Relaxed point defects in Ag2InAlTe4 (I-4)

Each is one defect in a periodic cell, named by the atoms that it adds and removes. Nearby atoms may have rearranged, and its site needn't be the most stable one. Unless it was free, the lattice is the bulk crystal's, which may come from another functional.

Ag in place of one In atom (Ag13Al6In5Te24, charge -2), relaxed in r2SCAN:
48
Lattice="-9.671 3.2237 -6.2327 -3.2237 9.671 6.2327 3.2237 9.671 -6.2327" pbc="T T T"
Ag -6.45 12.88 -12.43
Ag -6.537 9.681 -9.351
Te -4.77 8.04 -7.863
Te -1.719 11.348 -7.885
Te -8.132 11.366 -7.851
Te -8.129 17.787 -7.866
Te -4.769 14.408 -7.848
Ag -3.255 16.062 -6.254
In -6.453 6.49 -6.231
Ag -3.282 9.72 -6.198
Ag -6.447 12.879 -6.248
In -0.02 12.86 -6.23
Ag -9.606 16.093 -6.183
Te -4.879 4.751 -4.658
Te -7.991 8.174 -4.594
Te -1.58 8.151 -4.634
Te -4.93 11.232 -4.603
Te 1.531 11.193 -4.578
Te -7.961 14.554 -4.617
Te -1.551 14.574 -4.584
Te -4.916 17.62 -4.596
Te -7.981 21.029 -4.578
Al -6.469 3.311 -3.098
Ag -9.613 6.416 -3.112
Ag -3.238 6.451 -3.135
Al 0.019 9.584 -3.085
Al -6.355 9.69 -3.138
Ag -3.219 12.814 -3.127
Ag -9.645 12.957 -3.117
Al -6.548 16.098 -3.14
Al 0.009 16.111 -3.11
Ag -3.249 19.329 -3.127
Te -4.923 14.575 -1.683
Te -1.547 4.767 -1.622
Te -4.916 8.091 -1.588
Te -7.967 11.199 -1.65
Te -1.479 11.21 -1.616
Te -11.392 14.577 -1.606
Te -1.533 17.657 -1.62
Ag -6.423 12.885 -0.051
Ag 0.014 6.486 -0.042
In -9.653 9.68 0.008
In -3.193 9.666 -0.019
In -3.273 16.105 -0.004
Te -4.775 11.35 1.624
Te -1.703 14.401 1.598
Te -1.662 7.984 1.654
Al -3.238 12.895 3.12

Ag in place of one In atom (Ag13Al6In5Te24, charge -1, atomic moments summing to 0.7 μB), relaxed in r2SCAN:
48
Lattice="-9.671 3.2237 -6.2327 -3.2237 9.671 6.2327 3.2237 9.671 -6.2327" pbc="T T T"
Ag -6.449 12.883 -12.43
Ag -6.534 9.702 -9.339
Te -4.774 8.037 -7.872
Te -1.723 11.352 -7.884
Te -8.132 17.769 -7.858
Te -8.157 11.373 -7.845
Te -4.751 14.402 -7.838
Ag -6.45 12.881 -6.265
Ag -3.239 16.075 -6.263
In -6.452 6.478 -6.236
Ag -3.287 9.739 -6.202
In -0.01 12.867 -6.242
Ag -9.619 16.08 -6.179
In -6.439 19.338 -6.22
Te -4.876 4.753 -4.657
Te -1.6 8.148 -4.643
Te -7.997 8.163 -4.597
Te 1.541 11.203 -4.583
Te -4.935 11.267 -4.585
Te -7.958 14.522 -4.604
Te -1.548 14.579 -4.596
Te -4.907 17.618 -4.598
Te -7.991 21.025 -4.582
Al -6.466 3.301 -3.121
Ag -9.605 6.415 -3.101
Ag -3.237 6.443 -3.131
Al 0.015 9.597 -3.122
Al -6.398 9.694 -3.127
Ag -3.194 12.83 -3.116
Ag -9.661 12.95 -3.103
Al -6.515 16.1 -3.131
Al 0.01 16.108 -3.108
Ag -3.25 19.328 -3.121
Te -4.914 14.563 -1.67
Te -1.54 4.77 -1.631
Te -4.914 8.103 -1.614
Te -7.982 11.209 -1.634
Te -1.48 11.201 -1.616
Te -11.394 14.575 -1.609
Te -1.527 17.665 -1.624
Ag 0.012 6.472 -0.038
In -3.204 9.657 -0.007
Ag -6.423 12.883 -0.041
In -3.257 16.114 -0.017
Te -4.781 11.345 1.624
Te -1.687 14.413 1.611
Te -1.657 7.974 1.652
Al -3.238 12.889 3.113

Al in place of one Te atom (Ag12Al7In6Te23, charge +3), relaxed in r2SCAN:
48
Lattice="-9.671 3.2237 -6.2327 -3.2237 9.671 6.2327 3.2237 9.671 -6.2327" pbc="T T T"
Ag -6.361 9.687 -9.262
Te -8.152 11.35 -7.859
Te -4.7 14.523 -7.931
Te -8.102 17.799 -7.859
Te -1.711 11.39 -7.844
Te -4.681 7.993 -7.733
In -6.395 12.947 -6.4
In -6.492 6.385 -6.247
Ag 3.149 9.644 -6.219
Ag -9.66 9.686 -6.236
Ag -3.11 9.723 -6.172
In -0.025 12.923 -6.198
Ag -9.597 16.159 -6.237
In -6.488 19.382 -6.186
Te -4.835 4.727 -4.697
Te -8.003 8.123 -4.65
Te 1.533 11.225 -4.594
Te -4.967 11.261 -4.573
Te -7.992 14.503 -4.6
Te -1.616 14.625 -4.569
Te -4.861 17.662 -4.607
Te -8.02 21.073 -4.585
Te -1.551 8.161 -4.494
Al -6.693 16.348 -3.354
Ag -9.68 6.461 -3.164
Ag -3.081 12.75 -3.2
Al -6.411 3.253 -3.147
Ag -3.256 6.391 -3.126
Al -6.468 9.576 -3.125
Al 0.005 9.752 -3.055
Ag -9.815 12.927 -3.141
Al 0.001 16.098 -3.082
Al -5.526 13.404 -2.348
Te -8.04 11.2 -1.76
Te -4.896 8.107 -1.653
Te -1.579 17.723 -1.713
Te -1.564 4.815 -1.587
Te -11.438 14.544 -1.617
Te -1.525 11.256 -1.507
Ag -6.526 12.716 -0.055
Ag -6.435 6.475 -0.034
In -3.244 9.631 0.028
In -2.69 16.505 0.478
Te -1.699 7.937 1.623
Te -4.768 11.41 1.592
Te -1.552 14.35 1.755
Ag -6.505 9.804 3.078
Al -3.283 12.928 3.19

Al in place of one Te atom (Ag12Al7In6Te23, charge -1), loosely relaxed in r2SCAN:
48
Lattice="-9.671 3.2237 -6.2327 -3.2237 9.671 6.2327 3.2237 9.671 -6.2327" pbc="T T T"
Ag -6.423 9.711 -9.36
Te -4.727 8.038 -7.908
Te -1.662 11.353 -7.868
Te -4.661 14.453 -7.9
Te -8.164 17.802 -7.857
Te -8.138 11.363 -7.848
In -6.33 6.411 -6.27
Ag -9.638 9.638 -6.25
Ag -3.188 9.656 -6.255
In -6.436 12.948 -6.262
Ag -9.639 3.328 -6.174
Ag -3.164 16.087 -6.165
In -0.121 12.935 -6.103
Te -4.696 4.616 -4.824
Te -4.905 11.18 -4.658
Te -8.049 14.673 -4.744
Te -4.908 17.744 -4.705
Te -7.953 8.073 -4.647
Te -7.958 21.074 -4.602
Te -1.564 8.201 -4.524
Te 1.518 11.24 -4.543
Te -1.762 14.508 -4.333
Al -6.323 3.255 -3.195
Ag -3.265 6.388 -3.189
Al -6.451 9.644 -3.159
Ag -9.657 12.937 -3.241
Al -6.427 16.154 -3.232
Ag -9.644 6.465 -3.094
Ag -3.205 19.229 -3.063
Al -0.028 9.699 -3.049
Al -0.087 16.129 -3.041
Ag -3.68 12.689 -2.617
Al -4.952 14.72 -1.793
Te -7.921 11.285 -1.72
Te -1.599 4.753 -1.566
Te -4.927 8.088 -1.645
Te -11.324 14.568 -1.64
Te -1.547 11.219 -1.532
Te -1.492 17.693 -1.49
Ag -5.68 12.618 -0.569
In -9.656 9.763 -0.099
In -3.449 16.074 -0.074
In -3.217 9.601 0.042
Ag -0.156 13.067 0.036
Te -1.689 7.89 1.65
Te -4.752 11.297 1.699
Te -1.769 14.534 1.718
Al -3.225 12.908 3.166

Al in place of one Te atom (Ag12Al7In6Te23, charge -2, atomic moments summing to 0.4 μB), loosely relaxed in r2SCAN:
48
Lattice="-9.671 3.2237 -6.2327 -3.2237 9.671 6.2327 3.2237 9.671 -6.2327" pbc="T T T"
Ag -6.413 9.704 -9.372
Ag -6.457 16.121 -9.328
Te -4.716 8.036 -7.913
Te -8.129 11.346 -7.863
Te -1.666 11.376 -7.854
Te -4.716 14.455 -7.858
Te -8.178 17.81 -7.877
In -6.328 6.46 -6.264
Ag -9.647 3.296 -6.207
Ag -9.64 9.642 -6.234
Ag -3.189 9.66 -6.24
In -6.492 12.952 -6.227
In -0.045 12.987 -6.17
Ag -3.222 16.139 -6.167
Te -4.765 4.679 -4.715
Te -4.925 11.185 -4.666
Te -8.053 14.69 -4.7
Te -7.963 8.093 -4.606
Te -1.512 8.162 -4.61
Te 1.517 11.231 -4.578
Te -4.932 17.709 -4.616
Te -7.959 21.09 -4.602
Te -1.676 14.546 -4.447
Ag -3.205 6.455 -3.184
Ag -9.642 12.934 -3.21
Al -6.373 3.269 -3.138
Al -6.447 9.677 -3.13
Al -0.023 9.655 -3.104
Al -6.349 16.036 -3.077
Al -0.072 16.167 -3.065
Ag -3.207 19.268 -3.053
Ag -3.394 12.782 -2.922
Al -5.013 14.357 -1.78
Te -7.956 11.26 -1.665
Te -1.518 4.77 -1.633
Te -4.92 8.105 -1.638
Te -1.509 11.205 -1.59
Te -11.307 14.581 -1.619
Te -1.505 17.674 -1.509
Ag -6.128 12.787 -0.161
In -3.524 15.92 -0.249
In -9.663 9.705 -0.049
In -3.217 9.658 0.012
Ag -0.119 13.024 0.019
Te -1.678 7.93 1.628
Te -4.721 11.307 1.728
Te -1.729 14.547 1.654
Al -3.139 12.927 3.117

Al in place of one Ag atom (Ag11Al7In6Te24, charge +2), relaxed in r2SCAN:
48
Lattice="-9.671 3.2237 -6.2327 -3.2237 9.671 6.2327 3.2237 9.671 -6.2327" pbc="T T T"
Ag -6.486 9.662 -9.385
Te -4.8 7.994 -7.88
Te -8.112 11.323 -7.859
Te -1.761 11.34 -7.902
Te -8.144 17.75 -7.88
Te -4.784 14.485 -7.822
Ag -3.271 9.666 -6.261
Ag -9.656 9.672 -6.243
In -6.461 12.894 -6.191
Ag -9.655 16.081 -6.237
Ag -3.217 16.138 -6.199
In -6.42 6.483 -6.145
Te 1.594 11.144 -4.713
Te -8.075 21.089 -4.69
Te -4.876 4.729 -4.613
Te -8.021 8.156 -4.588
Te -1.58 8.16 -4.614
Te -4.887 11.198 -4.599
Te -8.018 14.589 -4.564
Te -1.532 14.599 -4.571
Te -4.904 17.685 -4.568
Ag -9.665 6.42 -3.154
Al -6.487 3.313 -3.1
Ag -3.247 6.463 -3.129
Al 0.013 9.597 -3.103
Al -6.435 9.677 -3.11
Ag -9.686 12.888 -3.098
Ag -3.221 12.878 -3.134
Al -6.455 16.125 -3.1
Te -1.522 4.803 -1.653
Te -1.479 11.226 -1.677
Te -4.927 8.11 -1.627
Te -7.958 11.251 -1.634
Te -4.872 14.589 -1.648
Te -11.435 14.497 -1.541
Te -1.47 17.713 -1.548
In -3.284 3.286 -0.104
In -9.625 9.63 -0.087
In -3.194 9.669 -0.057
Ag -6.396 12.91 -0.034
Al -0.011 19.333 -0.004
In -3.259 16.071 0.105
Te -1.636 8.003 1.602
Te -4.781 11.329 1.593
Te -1.662 14.351 1.654
Al -3.132 6.461 3.088
Ag -6.438 9.705 3.129
Al -3.302 12.862 3.102

Al in place of one Ag atom (Ag11Al7In6Te24, charge +1, atomic moments summing to 0.6 μB), relaxed in r2SCAN:
48
Lattice="-9.671 3.2237 -6.2327 -3.2237 9.671 6.2327 3.2237 9.671 -6.2327" pbc="T T T"
Al -6.447 12.887 -12.406
Ag -6.471 9.678 -9.398
Te -4.793 7.985 -7.889
Te -1.786 11.352 -7.941
Te -8.134 17.767 -7.909
Te -8.114 11.303 -7.836
Te -4.787 14.483 -7.842
Ag -3.257 9.675 -6.285
Ag -9.625 16.094 -6.258
In -6.431 6.468 -6.173
In -6.454 12.901 -6.202
In -0.127 12.988 -6.233
Te 1.602 11.122 -4.717
Te -8.051 21.062 -4.72
Te -4.9 4.728 -4.618
Te -8.008 8.149 -4.595
Te -1.572 8.172 -4.618
Te -4.871 11.206 -4.609
Te -8.013 14.583 -4.56
Te -1.644 14.734 -4.51
Te -4.837 17.616 -4.538
Ag -9.678 6.409 -3.18
Al -6.512 3.282 -3.123
Ag -3.238 6.449 -3.15
Al 0.049 9.594 -3.111
Al -6.432 9.692 -3.126
Ag -9.694 12.87 -3.097
Ag -3.215 12.888 -3.117
Al -6.431 16.102 -3.088
Te -1.535 4.793 -1.664
Te -4.909 8.124 -1.659
Te -1.461 11.218 -1.683
Te -7.961 11.228 -1.639
Te -4.884 14.569 -1.599
Te -11.453 14.495 -1.549
Te -1.465 17.758 -1.517
In -3.188 9.671 -0.059
Ag -0.004 6.417 -0.014
Ag -6.449 6.49 -0.038
In -9.591 9.581 -0.023
Ag -6.425 12.886 -0.021
In -3.241 16.09 0.101
Te -1.65 7.988 1.6
Te -4.769 11.332 1.594
Te -1.644 14.353 1.635
Al -3.174 6.485 3.117
Ag -6.437 9.72 3.135
Al -3.298 12.89 3.104

In in place of one Te atom (Ag12Al6In7Te23, charge +1), relaxed in r2SCAN:
48
Lattice="-9.671 3.2237 -6.2327 -3.2237 9.671 6.2327 3.2237 9.671 -6.2327" pbc="T T T"
Ag -6.249 9.716 -9.205
Te -8.135 11.32 -7.886
Te -1.667 11.351 -7.876
Te -4.713 14.476 -7.891
Te -8.134 17.831 -7.884
Te -4.608 7.9 -7.81
In -6.454 6.446 -6.259
In -6.465 12.932 -6.328
Ag -9.662 9.667 -6.242
Ag -3.189 9.728 -6.195
Ag 3.181 9.651 -6.199
In -0.023 12.918 -6.21
Te -8.182 14.554 -4.814
Te -4.826 4.818 -4.617
Te -7.981 8.147 -4.619
Te -1.497 8.148 -4.646
Te 1.558 11.246 -4.591
Te -4.943 11.252 -4.622
Te -1.608 14.654 -4.572
Te -4.932 17.647 -4.557
Te -7.967 21.073 -4.591
Ag -3.082 12.727 -3.278
Al -6.626 16.006 -3.341
Al 0.025 9.663 -3.153
Ag -9.724 12.919 -3.159
Al -6.386 3.253 -3.128
Ag -9.661 6.475 -3.121
Ag -3.152 6.528 -3.121
Al -6.432 9.659 -3.122
Al -0.037 16.184 -3.063
Te -7.991 11.248 -1.702
In -4.995 14.47 -1.714
Te -1.543 4.787 -1.615
Te -4.92 8.12 -1.633
Te -1.5 11.214 -1.613
Te -11.38 14.522 -1.59
Te -1.597 17.639 -1.553
Ag -0.113 13.065 -0.056
Ag -6.496 6.512 0.006
In -3.201 9.643 -0.019
In -9.675 9.691 0.007
Ag -6.582 12.684 0.14
In -3.236 15.865 0.06
Te -1.688 7.954 1.621
Te -4.682 11.405 1.617
Te -1.537 14.478 1.83
Ag -6.375 9.689 3.101
Al -3.159 12.935 3.181

In in place of one Te atom (Ag12Al6In7Te23, charge +3), relaxed in r2SCAN:
48
Lattice="-9.671 3.2237 -6.2327 -3.2237 9.671 6.2327 3.2237 9.671 -6.2327" pbc="T T T"
Ag -6.347 9.693 -9.287
Te -8.106 11.359 -7.857
Te -1.706 11.41 -7.879
Te -4.735 14.531 -7.924
Te -8.118 17.802 -7.859
Te -4.681 8.05 -7.709
In -6.509 6.415 -6.26
Ag -9.616 9.69 -6.255
In -6.375 12.95 -6.343
Ag 3.116 9.641 -6.239
Ag -3.055 9.765 -6.154
Ag -9.482 16.123 -6.156
Te -4.897 17.717 -4.682
Te -4.877 4.791 -4.64
Te -8 8.136 -4.633
Te -4.92 11.224 -4.604
Te 1.537 11.239 -4.606
Te -1.61 14.63 -4.603
Te -8.023 21.088 -4.62
Te -1.517 8.166 -4.502
Te -7.947 14.473 -4.494
Al -6.889 16.587 -3.529
Ag -2.876 12.565 -3.347
Ag -9.693 6.481 -3.166
Al -6.45 3.271 -3.142
Ag -3.235 6.431 -3.109
Al -6.443 9.606 -3.142
Al 0.044 9.744 -3.052
Ag -9.875 12.915 -3.125
Al 0 16.088 -3.098
In -5.196 13.468 -1.949
Te -8.024 11.242 -1.793
Te -1.593 17.724 -1.755
Te -1.548 4.836 -1.595
Te -4.899 8.125 -1.647
Te -11.451 14.561 -1.608
Te -1.441 11.242 -1.465
Ag -6.444 6.473 -0.052
In -3.238 3.26 0.006
In -3.201 9.608 0.01
In -9.707 9.778 -0.046
Ag -6.735 12.532 0.229
In -2.646 16.526 0.477
Te -1.682 7.91 1.613
Te -4.706 11.377 1.609
Te -1.541 14.348 1.729
Ag -6.527 9.814 3.034
Al -3.266 12.954 3.191

In in place of one Te atom (Ag12Al6In7Te23, charge -3), relaxed in r2SCAN:
48
Lattice="-9.671 3.2237 -6.2327 -3.2237 9.671 6.2327 3.2237 9.671 -6.2327" pbc="T T T"
Ag -6.388 9.775 -9.364
Ag -6.457 15.955 -9.339
Te -8.196 17.84 -7.975
Te -4.707 8.067 -7.91
Te -8.137 11.316 -7.815
Te -1.55 11.543 -7.816
Te -4.658 14.425 -7.837
Ag -3.004 9.695 -6.38
In -6.302 6.419 -6.283
In -6.417 12.883 -6.24
Ag -9.635 3.579 -6.119
Ag -3.243 16.108 -6.047
Te -4.729 4.624 -4.797
Te -4.941 10.982 -4.73
Te -8.051 14.591 -4.726
Te -5.017 17.843 -4.697
Te -7.997 7.984 -4.612
Te 1.359 11.345 -4.602
Te -8.005 21.19 -4.638
Te -1.532 8.19 -4.548
Te -2.356 14.659 -3.799
Ag -9.687 12.775 -3.266
Al -6.309 3.224 -3.153
Ag -3.161 6.33 -3.191
Al -6.451 16.159 -3.237
Al -6.467 9.533 -3.133
Al 0.061 9.669 -3.12
Ag -3.277 19.358 -3.049
Al -0.346 16.157 -2.947
Ag -3.828 12.237 -2.531
In -4.763 14.708 -1.909
Te -1.348 4.693 -1.802
Te -7.909 11.216 -1.699
Te -11.227 14.574 -1.714
Te -4.922 7.973 -1.616
Te -1.507 11.092 -1.555
Te -1.477 17.936 -1.421
Ag -5.737 12.59 -0.496
In -9.781 9.796 -0.12
Ag -0.005 12.934 -0.121
In -3.305 16.134 -0.08
Ag 0.006 6.32 -0.024
In -3.206 9.534 0.038
In -3.452 4.005 0.278
Te -1.504 14.532 1.536
Te -1.8 7.734 1.66
Te -4.647 11.287 1.696
Al -2.999 12.963 2.984

In in place of one Ag atom (Ag11Al6In7Te24, charge +2), loosely relaxed in r2SCAN:
48
Lattice="-9.671 3.2237 -6.2327 -3.2237 9.671 6.2327 3.2237 9.671 -6.2327" pbc="T T T"
Ag -6.504 9.635 -9.354
Te -4.771 8.005 -7.874
Te -8.122 11.331 -7.862
Te -1.738 11.341 -7.88
Te -8.156 17.769 -7.867
Te -4.774 14.473 -7.834
Ag -9.657 9.678 -6.241
Ag -3.254 9.673 -6.246
In -6.452 12.89 -6.205
In -6.394 6.504 -6.146
Te -4.872 4.732 -4.61
Te -8.014 8.161 -4.594
Te -1.578 8.156 -4.611
Te -4.889 11.197 -4.603
Te 1.529 11.233 -4.611
Te -8.008 14.594 -4.593
Te -1.553 14.594 -4.583
Te -4.895 17.65 -4.585
Te -7.997 21.006 -4.6
Al -6.453 3.303 -3.083
Ag -9.644 6.463 -3.113
Ag -3.24 6.457 -3.126
Al -0.017 9.608 -3.081
Al -6.432 9.676 -3.111
Ag -9.646 12.871 -3.136
Ag -3.228 12.877 -3.132
Al -6.457 16.116 -3.106
Te -1.51 11.226 -1.654
Te -4.9 14.565 -1.651
Te -1.517 4.801 -1.643
Te -4.924 8.11 -1.633
Te -7.96 11.239 -1.633
Te -11.335 14.571 -1.632
Te -1.565 17.649 -1.641
In -3.285 3.297 -0.09
In -9.608 9.614 -0.077
Ag -6.437 6.459 0.007
In -3.214 9.664 -0.038
Ag -6.415 12.894 -0.023
Ag 0.006 12.861 -0.01
In -0.007 19.337 -0.005
In -3.288 16.06 0.083
Te -1.647 7.997 1.608
Te -4.781 11.34 1.607
Te -1.667 14.375 1.629
Al -3.151 6.442 3.07
Ag -6.477 9.716 3.092
Al -3.289 12.892 3.088

In in place of one Al atom (Ag12Al5In7Te24, charge -2), relaxed in r2SCAN:
48
Lattice="-9.671 3.2237 -6.2327 -3.2237 9.671 6.2327 3.2237 9.671 -6.2327" pbc="T T T"
Ag -6.463 9.694 -9.301
Al -3.303 12.825 -9.325
Ag -6.546 16.09 -9.287
Te -8.198 17.914 -7.973
Te -1.663 11.489 -7.864
Te -4.749 8.1 -7.751
Te -4.751 14.445 -7.834
Te -8.192 11.159 -7.662
Ag -3.082 9.789 -6.261
In -6.431 12.851 -6.27
In -6.457 6.471 -6.222
In -6.521 19.382 -6.15
In 0.101 13.023 -5.759
Te -4.772 17.656 -4.775
Te -8.067 14.519 -4.712
Te -4.992 4.711 -4.602
Te -1.519 8.161 -4.595
Te -4.88 11.21 -4.6
Te -8.161 21.112 -4.629
Te -8.03 8.088 -4.538
Te 1.831 10.853 -4.423
Te -1.994 14.868 -4.425
Ag -3.158 6.326 -3.249
Ag -9.695 12.774 -3.241
Al 0.148 9.518 -3.054
Al -6.463 9.693 -3.147
In -6.362 16.079 -3.099
Al -0.237 16.186 -3.1
Ag -3.382 19.422 -3.143
Ag -3.268 12.864 -3.008
Te -1.499 4.696 -1.774
Te -4.8 8.164 -1.802
Te -11.251 14.635 -1.774
Te -8.001 11.206 -1.656
Te -1.445 11.163 -1.702
Te -1.62 17.824 -1.588
Te -4.904 14.446 -1.36
Ag -6.342 6.548 -0.284
Ag 0.085 12.908 -0.177
In -3.185 9.689 -0.056
In -3.164 16.157 0.049
Ag -0.159 6.241 0.052
Ag -6.547 12.744 0.126
Te -1.518 14.43 1.53
Te -1.787 7.903 1.603
Te -4.701 11.316 1.644
Al -3.148 12.981 3.011
Ag -3.107 9.777 5.984

One interstitial Ag atom (Ag33Al16In16Te64, charge +1), relaxed in r2SCAN:
129
Lattice="0 -12.8946 -12.4654 -12.8946 0 -12.4654 12.8946 0 -12.4654" pbc="T T T"
Te 1.712 -11.318 -32.814
Ag -3.209 -9.66 -31.158
Ag 3.23 -9.669 -31.147
In 0.144 -12.795 -31.027
Te -1.554 -11.179 -29.504
Te 4.891 -11.211 -29.537
Te 1.559 -8.135 -29.538
Ag 3.227 -12.887 -28.029
Al 6.439 -9.697 -28.034
Al 0.012 -9.647 -28.034
Ag 3.218 -6.457 -28.026
Te -4.915 -11.245 -26.589
Te 1.528 -11.219 -26.559
Te 7.987 -11.238 -26.558
Te -1.539 -8.113 -26.557
Te 4.923 -8.126 -26.559
Te 1.541 -4.743 -26.572
Ag 6.294 -12.819 -25.032
Ag 0.157 -6.548 -25.023
Ag -12.875 -12.885 -24.926
Ag -6.438 -12.892 -24.928
In -3.215 -9.717 -24.948
In 3.229 -9.676 -24.934
Te -1.691 -5.029 -23.403
Te -8.138 -11.387 -23.312
Te -1.659 -11.389 -23.309
Te 4.772 -11.353 -23.279
Te 11.256 -11.312 -23.336
Te -4.805 -8.039 -23.339
Te 1.683 -8.007 -23.275
Te 8.107 -7.964 -23.307
Te 4.768 -4.911 -23.315
Te 1.629 -1.556 -23.283
Al 9.684 -12.772 -21.833
Ag -6.463 -9.712 -21.811
Ag 0.015 -9.719 -21.804
Ag 6.432 -9.636 -21.804
Al -3.233 -6.579 -21.839
Al 3.209 -6.417 -21.821
Ag -6.28 -3.239 -21.818
Ag -3.211 -3.224 -21.788
Ag -0.172 -3.211 -21.802
Ag 6.442 -3.226 -21.814
Al 3.207 -0.023 -21.825
Te 1.633 -4.872 -20.369
Te -4.754 -11.356 -20.333
Te 1.725 -11.377 -20.333
Te 8.122 -11.304 -20.324
Te -8.153 -8.022 -20.35
Te -1.673 -8.048 -20.328
Te 4.727 -7.976 -20.333
Te 11.203 -7.99 -20.332
Te -4.783 -5.098 -20.277
Te 8.143 -4.894 -20.34
Te 4.74 -1.56 -20.337
Te -1.665 -1.352 -20.262
Ag -3.218 -3.24 -18.823
Ag -3.239 -9.686 -18.692
Ag 3.229 -9.679 -18.703
In -0.001 -6.452 -18.703
In 6.453 -6.45 -18.713
Ag 3.212 -3.254 -18.735
In -6.443 -0.009 -18.699
In 6.436 -0.006 -18.711
In -6.584 -6.543 -18.564
Te -1.557 -11.206 -17.078
Te 4.899 -11.206 -17.082
Te 1.553 -8.148 -17.086
Te 8.007 -8.14 -17.078
Te 4.879 -4.767 -17.094
Te 11.349 -4.755 -17.084
Te -1.567 -4.739 -17.11
Te -4.876 -1.727 -17.113
Te 7.998 -1.698 -17.09
Te -4.891 -8.166 -17.04
Te -8.042 -4.717 -17.043
Te 1.595 -1.736 -17.046
Ag 3.224 -12.886 -15.581
Al -0.005 -9.671 -15.598
Al 6.455 -9.678 -15.599
Ag 3.22 -6.458 -15.583
Ag -3.22 -6.426 -15.587
Ag 9.68 -6.446 -15.591
Al -6.433 -3.212 -15.577
Al -0.015 -3.242 -15.581
Al 6.437 -3.232 -15.629
Ag -3.23 -0.03 -15.594
Te 1.527 -11.217 -14.109
Te -1.531 -8.109 -14.121
Te 4.923 -8.13 -14.113
Te -4.92 -4.775 -14.1
Te 1.521 -4.796 -14.104
Te 7.945 -4.8 -14.128
Te -7.971 -1.659 -14.102
Te -1.525 -1.678 -14.104
Te 4.904 -1.716 -14.115
Te 11.403 -1.651 -14.13
In 9.677 -3.227 -12.596
In 3.226 -9.672 -12.474
In -3.232 -9.637 -12.479
Ag -0.009 -6.457 -12.463
Ag 6.433 -6.461 -12.464
Ag -6.453 -6.435 -12.465
In 3.218 -3.257 -12.462
In -9.669 -3.195 -12.459
In -3.223 -3.224 -12.466
Ag 0.009 -0.017 -12.469
Te 8.148 -1.427 -10.937
Te 1.692 -7.961 -10.846
Te -1.667 -4.919 -10.845
Te 4.818 -4.898 -10.826
Te -4.782 -1.535 -10.842
Te 1.678 -1.545 -10.85
Al -3.222 -6.442 -9.359
Al 3.241 -6.428 -9.361
Al -3.225 -0.013 -9.357
Al 3.241 -0.041 -9.356
Ag 0.013 -9.634 -9.347
Ag -0.001 -3.23 -9.35
Te 1.708 -4.892 -7.873
Te -1.693 -1.56 -7.873
Te 4.82 -1.586 -7.906
Ag 3.237 -3.198 -6.271
In 0.013 -6.444 -6.245
Ag -3.22 -3.23 -6.24
In -0.005 -0.003 -6.246
Te 1.571 -1.687 -4.629
Al 0.017 -3.222 -3.16
Ag -3.233 -0.006 -3.129
